Relaxed surfaces of Fe3Co2Ir3 (P4mm)

Miller indices refer to the conventional cell with roughly a = 2.9 Å, c = 11.9 Å. A slab's termination, or an adsorbate's site, needn't be the most stable one. Unless it was free, the lattice is the bulk crystal's, which may come from another functional.

A (104) slab (12 Co, 18 Fe and 18 Ir atoms, net moment 99.2 μB), relaxed in r2SCAN with the first 16 atoms held:
48
Lattice="2.9608 0 0 0 16.7566 0 0 0 24.9591" pbc="T T F"
Fe 0 14.485 11.349
Fe 0 1.999 11.431
Ir 1.48 4.095 11.433
Co 1.48 12.484 11.443
Ir 1.48 16.609 11.379
Co 0 6.231 11.474
Ir 1.48 8.367 11.515
Fe 0 10.458 11.512
Fe 0 12.392 13.444
Ir 1.48 2.003 13.527
Co 1.48 10.391 13.538
Ir 1.48 14.517 13.474
Fe 0 16.663 13.525
Co 0 4.138 13.568
Ir 1.48 6.275 13.61
Fe 0 8.365 13.606
Fe 0 1.874 7.139
Fe 0 6.137 7.112
Co 0 10.365 7.249
Ir 1.48 4.003 7.297
Fe 0 14.585 7.272
Ir 1.48 8.278 7.366
Ir 1.48 12.508 7.412
Co 1.48 16.585 7.393
Fe 0 16.541 9.241
Ir 1.48 1.904 9.293
Fe 0 4.079 9.306
Ir 1.48 6.187 9.302
Co 1.48 14.546 9.349
Co 0 8.306 9.357
Ir 1.48 10.442 9.436
Fe 0 12.531 9.415
Fe 0 10.319 15.539
Co 1.48 8.318 15.619
Ir 1.48 12.45 15.589
Fe 0 14.593 15.645
Ir 1.48 16.698 15.607
Co 0 2.081 15.675
Ir 1.48 4.213 15.723
Fe 0 6.318 15.722
Co 1.48 6.262 17.593
Ir 1.48 10.354 17.555
Ir 1.48 14.585 17.644
Ir 1.48 2.086 17.654
Fe 0 8.269 17.67
Fe 0 4.249 17.848
Fe 0 12.474 17.823
Co 0 16.733 17.792

A (103) slab (12 Co, 18 Fe and 18 Ir atoms, net moment 99.8 μB), relaxed in r2SCAN with the first 18 atoms held:
48
Lattice="2.9608 0 0 0 14.8128 0 0 0 28.1608" pbc="T T F"
Fe 0 13.426 11.523
Co 1.48 11.459 11.899
Fe 0 9.463 12.253
Ir 1.48 7.394 12.553
Co 0 5.273 12.813
Ir 1.48 3.153 13.075
Fe 0 1.077 13.369
Ir 1.48 13.759 13.622
Fe 0 11.651 13.892
Co 1.48 9.683 14.268
Fe 0 7.688 14.623
Ir 1.48 5.618 14.922
Co 0 3.497 15.183
Ir 1.48 1.378 15.444
Fe 0 14.115 15.739
Ir 1.48 11.983 15.991
Fe 0 9.875 16.262
Co 1.48 7.908 16.638
Co 1.48 0.13 7.397
Fe 0 12.989 7.536
Ir 1.48 10.935 7.911
Co 0 8.794 8.037
Fe 0 4.594 8.477
Ir 1.48 6.746 8.454
Ir 1.48 2.51 8.918
Fe 0 0.402 9.17
Co 1.48 13.217 9.566
Fe 0 11.227 9.889
Ir 1.48 9.163 10.198
Co 0 7.036 10.425
Ir 1.48 4.921 10.656
Fe 0 2.848 10.938
Ir 1.48 0.701 11.29
Fe 0 5.917 16.999
Ir 1.48 3.872 17.327
Co 0 1.744 17.553
Ir 1.48 14.435 17.801
Fe 0 12.364 18.128
Ir 1.48 10.244 18.373
Fe 0 8.119 18.6
Co 1.48 6.107 19.022
Fe 0 4.102 19.443
Ir 1.48 1.977 19.533
Co 0 14.749 19.983
Ir 1.48 12.625 20.112
Ir 1.48 8.457 20.593
Fe 0 10.582 20.596
Fe 0 6.473 20.93

A (102) slab (10 Co, 15 Fe and 15 Ir atoms, net moment 84.3 μB), relaxed in r2SCAN with the first 14 atoms held:
40
Lattice="2.9608 0 0 0 13.2509 0 0 0 27.5125" pbc="T T F"
Ir 1.48 5.841 11.746
Co 1.48 12.479 11.752
Fe 0 3.851 12.406
Fe 0 10.578 12.457
Ir 1.48 1.799 13.036
Ir 1.48 8.596 13.122
Fe 0 13.024 13.679
Co 0 6.556 13.758
Ir 1.48 4.517 14.394
Co 1.48 11.156 14.401
Fe 0 2.528 15.055
Fe 0 9.255 15.106
Ir 1.48 0.476 15.685
Ir 1.48 7.273 15.771
Fe 0 13.149 7.268
Ir 1.48 4.444 7.882
Ir 1.48 11.268 7.921
Fe 0 2.465 8.326
Co 0 9.195 8.396
Co 1.48 0.566 9.106
Ir 1.48 7.267 9.111
Fe 0 5.225 9.694
Fe 0 11.887 9.839
Ir 1.48 3.12 10.392
Ir 1.48 9.887 10.481
Fe 0 1.113 11.031
Co 0 7.846 11.063
Fe 0 11.703 16.345
Co 0 5.257 16.482
Ir 1.48 3.196 17.04
Co 1.48 9.845 17.039
Fe 0 1.189 17.701
Fe 0 7.947 17.747
Ir 1.48 5.908 18.419
Ir 1.48 12.359 18.407
Fe 0 10.329 19.031
Co 0 3.952 19.091
Co 1.48 8.437 19.467
Ir 1.48 1.858 19.601
Fe 0 13.203 20.302

A (101) slab (10 Co, 15 Fe and 15 Ir atoms, net moment 83.9 μB), relaxed in r2SCAN with the first 14 atoms held:
40
Lattice="2.9608 0 0 0 12.2183 0 0 0 28.2667" pbc="T T F"
Fe 0 10.037 11.827
Ir 1.48 5.258 12.159
Fe 0 0.471 12.489
Ir 1.48 8.246 12.905
Fe 0 3.459 13.235
Co 1.48 11.022 13.598
Co 0 6.393 13.968
Ir 1.48 1.592 14.295
Fe 0 9.32 14.699
Ir 1.48 4.54 15.031
Fe 0 11.972 15.362
Ir 1.48 7.529 15.778
Fe 0 2.741 16.108
Co 1.48 10.305 16.471
Ir 1.48 9.696 7.358
Fe 0 4.953 7.564
Co 0 7.763 8.038
Co 1.48 0.235 8.059
Ir 1.48 3.098 8.582
Fe 0 10.807 8.994
Ir 1.48 6.063 9.26
Fe 0 1.23 9.591
Ir 1.48 8.924 10.02
Fe 0 4.177 10.32
Co 1.48 11.749 10.78
Co 0 7.12 11.103
Ir 1.48 2.313 11.448
Co 0 5.663 16.824
Ir 1.48 0.881 17.147
Fe 0 8.581 17.563
Ir 1.48 3.869 17.935
Fe 0 11.27 18.243
Ir 1.48 6.717 18.666
Fe 0 1.998 18.984
Co 1.48 9.516 19.348
Co 0 4.977 19.908
Ir 1.48 0.104 20.021
Fe 0 7.776 20.335
Ir 1.48 3.029 20.631
Fe 0 10.564 20.978
